Relaxed structures: AuSnAs

In AuSnAs, every As atom was replaced by P, Sb or Bi. Each began in the structure of AuSnAs, and the atoms and the lattice relaxed within its symmetry.

AuSnAs (C2), relaxed in TM (VASP) (doubtful: it relaxed to a cell whose proportions differ from the given one's by over 8%):
{"group": "C2", "cell": {"a": 7.242, "b": 6.633, "c": 6.659, "beta": 118.62}, "sites": [["As", "4c", 0.1922, 0.1456, 0.5837], ["Au", "4c", 0.2392, 0.9998, 0.2614], ["Sn", "4c", 0.2218, 0.3689, 0.0945]]}

AuSnP (C2), relaxed in PBEsol (VASP):
{"group": "C2", "cell": {"a": 7.316, "b": 6.385, "c": 6.47, "beta": 118.21}, "sites": [["Au", "4c", 0.2379, 0.9935, 0.274], ["P", "4c", 0.1706, 0.1441, 0.572], ["Sn", "4c", 0.2174, 0.3767, 0.095]]}

AuSnP (C2), relaxed in TM (VASP):
{"group": "C2", "cell": {"a": 7.147, "b": 6.429, "c": 6.498, "beta": 119.1}, "sites": [["Au", "4c", 0.2351, 0.9938, 0.2711], ["P", "4c", 0.1751, 0.1448, 0.5741], ["Sn", "4c", 0.2252, 0.3757, 0.0995]]}

AuSnSb (C2), relaxed in PBEsol (VASP):
{"group": "C2", "cell": {"a": 7.725, "b": 6.859, "c": 6.913, "beta": 115.95}, "sites": [["Au", "4c", 0.2485, 0.5074, 0.7468], ["Sb", "4c", 0.2049, 0.1454, 0.5898], ["Sn", "4c", 0.2031, 0.3614, 0.0784]]}

AuSnSb (C2), relaxed in TM (VASP) (doubtful: it relaxed to a cell whose proportions differ from the given one's by over 8%):
{"group": "C2", "cell": {"a": 7.208, "b": 6.976, "c": 6.986, "beta": 119.1}, "sites": [["Au", "4c", 0.2375, 0.0064, 0.2458], ["Sb", "4c", 0.2274, 0.1485, 0.5981], ["Sn", "4c", 0.2282, 0.3594, 0.0897]]}

AuSnBi (C2), unstable to distortion according to a learned potential, relaxed in PBEsol (VASP):
{"group": "C2", "cell": {"a": 6.739, "b": 7.068, "c": 7.282, "beta": 114.28}, "sites": [["Au", "4c", 0.0057, 0.9944, 0.778], ["Bi", "4c", 0.1755, 0.3614, 0.4023], ["Sn", "4c", 0.1586, 0.6298, 0.8903]]}

AuSnBi (C2), unstable to distortion according to a learned potential, relaxed in TM (VASP):
{"group": "C2", "cell": {"a": 6.801, "b": 7.081, "c": 7.108, "beta": 113.47}, "sites": [["Au", "4c", 0.0058, 0.9959, 0.785], ["Bi", "4c", 0.1808, 0.3609, 0.4054], ["Sn", "4c", 0.1515, 0.629, 0.8877]]}

AuSnP (C2), held on the lattice of AuSnAs, relaxed in r2SCAN (VASP):
{"group": "C2", "cell": {"a": 7.821, "b": 6.54, "c": 6.649, "beta": 117.28}, "sites": [["Au", "4c", 0.2443, 0.9939, 0.2758], ["P", "4c", 0.1613, 0.1405, 0.5686], ["Sn", "4c", 0.2048, 0.3799, 0.09]]}

AuSnP (C2), held on the lattice of AuSnAs, relaxed in PBEsol (VASP):
{"group": "C2", "cell": {"a": 7.513, "b": 6.566, "c": 6.637, "beta": 117.66}, "sites": [["Au", "4c", 0.2408, 0.9933, 0.2763], ["P", "4c", 0.1677, 0.1442, 0.5712], ["Sn", "4c", 0.2145, 0.3769, 0.0944]]}

AuSnP (C2), held on the lattice of AuSnAs, relaxed in TM (VASP) (doubtful: it relaxed to a cell whose proportions differ from the given one's by over 8%):
{"group": "C2", "cell": {"a": 7.232, "b": 6.633, "c": 6.662, "beta": 118.56}, "sites": [["Au", "4c", 0.2381, 0.9945, 0.2736], ["P", "4c", 0.1741, 0.1451, 0.5753], ["Sn", "4c", 0.2244, 0.3747, 0.0988]]}
